Relaxed structures: P21 Te2O5(100) on P41212 TeO2(100)

1 cell of Te2O5(100) on 1 of TeO2(100), with [010] along [010]; the film is strained by +2.0% and −3.8% in the plane and −0.5% along its normal. The learned potential PET-MAD placed the film on the substrate, for up to three pairs of terminations. DFT then relaxed up to 6 Å on each side of the interface, with the rest of the substrate held and the rest of the film rigid, and the same atoms of each slab alone.

The strained slab of P21 Te2O5(100) alone (40 O and 16 Te atoms), relaxed in r2SCAN+rVV10:
56
Lattice="4.7759 0 0 0 7.6001 0 0 0 35.84" pbc="T T F"
O 2.815 2.593 7.157
O 1.103 0.864 8.371
Te 2.208 2.333 8.802
O 3.11 3.955 9.405
Te 0.1 7.014 9.377
O 1.681 6.011 9.47
O 3.369 1.349 9.996
O 0.921 2.957 10.173
O 0.748 0.38 10.941
O 4.049 5.959 10.945
Te 2.505 4.901 10.953
Te 4.59 1.936 11.49
O 3.734 3.499 11.969
O 3.545 0.815 12.662
O 1.173 2.255 12.806
O 1.394 7.113 13.543
Te 2.202 1.133 14
O 3.169 2.688 14.571
O 1.685 4.688 14.63
Te 0.167 5.778 14.565
O 3.389 0.122 15.232
O 1.001 1.692 15.46
Te 2.547 3.633 16.121
O 4.064 4.727 16.054
O 0.783 6.721 16.117
Te 4.595 0.677 16.694
O 3.784 2.296 17.145
O 3.54 7.081 17.816
O 1.154 0.983 18.037
O 1.394 5.761 18.7
Te 2.202 7.381 19.157
O 3.169 1.336 19.729
Te 0.167 4.426 19.723
O 1.685 3.336 19.788
O 3.389 6.37 20.39
O 1.001 0.341 20.617
O 4.064 3.375 21.212
Te 2.547 2.281 21.279
O 0.783 5.369 21.275
Te 4.595 6.926 21.852
O 3.784 0.944 22.303
O 3.582 5.788 23.06
O 1.18 7.248 23.179
O 1.344 4.542 23.89
Te 2.207 6.117 24.365
O 3.152 0.075 24.932
O 1.626 2.07 24.912
Te 0.092 3.164 24.918
O 3.314 5.09 25.692
O 0.971 6.72 25.849
O 4.03 2.075 26.425
Te 2.456 1.037 26.49
O 0.729 4.097 26.473
Te 4.605 5.737 27.069
O 3.473 7.196 27.525
O 0.5 5.518 28.709

The interface (72 O and 32 Te atoms), relaxed in r2SCAN+rVV10:
104
Lattice="4.7759 0 0 0 7.6001 0 0 0 53.76" pbc="T T F"
Te 4.676 7.51 6.557
O 3.181 6.397 6.732
O 4.06 1.507 7.295
O 1.652 4.142 7.528
O 0.884 6.99 8.116
Te 2.242 5.553 8.514
Te 2.477 2.028 8.767
O 3.623 3.411 9.35
O 3.119 0.584 9.856
O 0.723 5.252 9.949
O 1.242 2.409 10.412
Te 0.116 3.823 11.016
Te 4.643 0.014 11.177
O 3.517 6.19 11.727
O 1.731 4.289 12.277
O 4.119 1.411 12.354
O 1.155 7.111 12.853
Te 2.279 5.7 13.4
Te 2.497 1.9 13.619
O 3.62 3.311 14.166
O 3.044 0.489 14.742
O 0.656 5.211 14.665
O 1.233 2.389 15.241
Te 0.109 3.8 15.788
Te 4.667 0 16.007
O 3.543 6.189 16.554
O 4.119 1.411 17.13
O 1.731 4.289 17.053
O 1.155 7.111 17.629
Te 2.279 5.7 18.176
Te 2.497 1.9 18.395
O 3.62 3.311 18.942
O 0.656 5.211 19.441
O 3.044 0.489 19.518
O 1.177 2.298 20.011
Te 0.176 3.792 20.593
Te 4.676 7.594 20.774
O 3.604 6.181 21.39
O 1.91 4.268 21.593
O 4.043 1.395 21.953
O 1.252 7.167 22.333
Te 2.243 5.649 22.875
Te 2.938 1.504 23.576
O 0.373 4.853 23.587
O 3.263 7.473 24.288
O 4.364 2.367 24.517
Te 0.009 4.189 25.284
O 1.736 3.555 25.713
O 0.887 6.222 25.812
O 1.345 1.032 26.702
Te 0.55 7.078 27.387
Te 2.197 2.608 27.643
O 4.252 5.559 27.893
O 0.473 3.254 28.051
O 4.013 0.527 28.317
O 1.756 6.519 28.731
O 1.823 1.498 29.299
O 2.875 3.835 29.354
Te 4.581 4.527 29.5
Te 2.864 0.089 29.925
O 3.784 6.178 30.466
O 3.951 1.267 31.01
O 1.561 7.388 31.3
O 1.288 2.554 31.95
Te 0.479 0.935 32.407
Te 2.514 3.89 32.972
O 0.996 4.98 33.038
O 4.288 6.98 32.978
O 4.068 1.946 33.64
O 1.68 0.375 33.867
O 1.898 2.947 34.525
O 3.393 4.941 34.461
Te 0.135 6.035 34.529
Te 2.863 1.39 35.101
O 3.673 7.372 35.553
O 3.918 2.587 36.223
O 1.528 1.085 36.445
O 1.288 3.906 37.107
Te 0.479 2.287 37.565
O 4.288 0.732 38.136
Te 2.514 5.242 38.13
O 0.996 6.332 38.195
O 4.068 3.298 38.797
O 1.68 1.727 39.025
O 3.393 6.293 39.619
O 1.898 4.299 39.682
Te 0.135 7.387 39.686
Te 2.863 2.742 40.259
O 3.673 1.124 40.71
O 3.875 3.884 41.462
O 1.504 2.424 41.592
O 1.329 5.134 42.273
Te 0.475 3.563 42.769
O 1.031 0.01 43.301
O 4.295 2.01 43.333
Te 2.568 6.521 43.301
O 4.145 4.599 44.092
O 1.7 2.968 44.272
O 1.929 5.577 44.845
O 3.408 7.597 44.815
Te 0.201 1.035 44.889
Te 2.862 3.963 45.465
O 3.955 2.47 45.92
O 2.317 4.282 47.136

The strained slab of P21 Te2O5(100) alone (40 O and 16 Te atoms), relaxed in r2SCAN+rVV10:
56
Lattice="4.7759 0 0 0 7.6001 0 0 0 35.84" pbc="T T F"
O 4.679 7.067 7.144
O 1.623 1.19 8.356
Te 0.515 7.323 8.787
Te 2.625 2.641 9.362
O 4.391 5.7 9.39
O 1.044 3.644 9.455
O 4.133 0.707 9.983
O 1.804 6.698 10.157
O 1.977 1.674 10.926
O 3.452 3.696 10.93
Te 0.22 4.755 10.938
Te 2.91 0.118 11.475
O 3.767 6.155 11.953
O 3.954 1.239 12.647
O 1.551 7.398 12.79
O 1.331 2.541 13.527
Te 0.522 0.921 13.984
Te 2.558 3.876 14.549
O 1.039 4.966 14.615
O 4.332 6.966 14.555
O 4.112 1.932 15.217
O 1.724 0.361 15.444
O 3.436 4.927 16.038
O 1.941 2.933 16.101
Te 0.178 6.021 16.105
Te 2.906 1.376 16.678
O 3.716 7.358 17.13
O 3.961 2.573 17.8
O 1.571 1.071 18.021
O 1.331 3.892 18.684
Te 0.522 2.273 19.141
O 4.332 0.718 19.713
Te 2.558 5.228 19.707
O 1.039 6.318 19.772
O 4.112 3.284 20.374
O 1.724 1.713 20.601
O 3.436 6.279 21.196
O 1.941 4.285 21.259
Te 0.178 7.373 21.263
Te 2.906 2.728 21.835
O 3.716 1.11 22.287
O 3.919 3.87 23.038
O 1.547 2.41 23.169
O 1.373 5.12 23.85
Te 0.519 3.549 24.346
O 4.339 1.996 24.91
Te 2.611 6.507 24.878
O 1.074 7.596 24.878
O 4.188 4.585 25.669
O 1.743 2.954 25.849
O 1.972 5.563 26.422
O 3.451 7.583 26.392
Te 0.244 1.021 26.466
Te 2.906 3.949 27.041
O 3.998 2.456 27.496
O 2.361 4.268 28.713
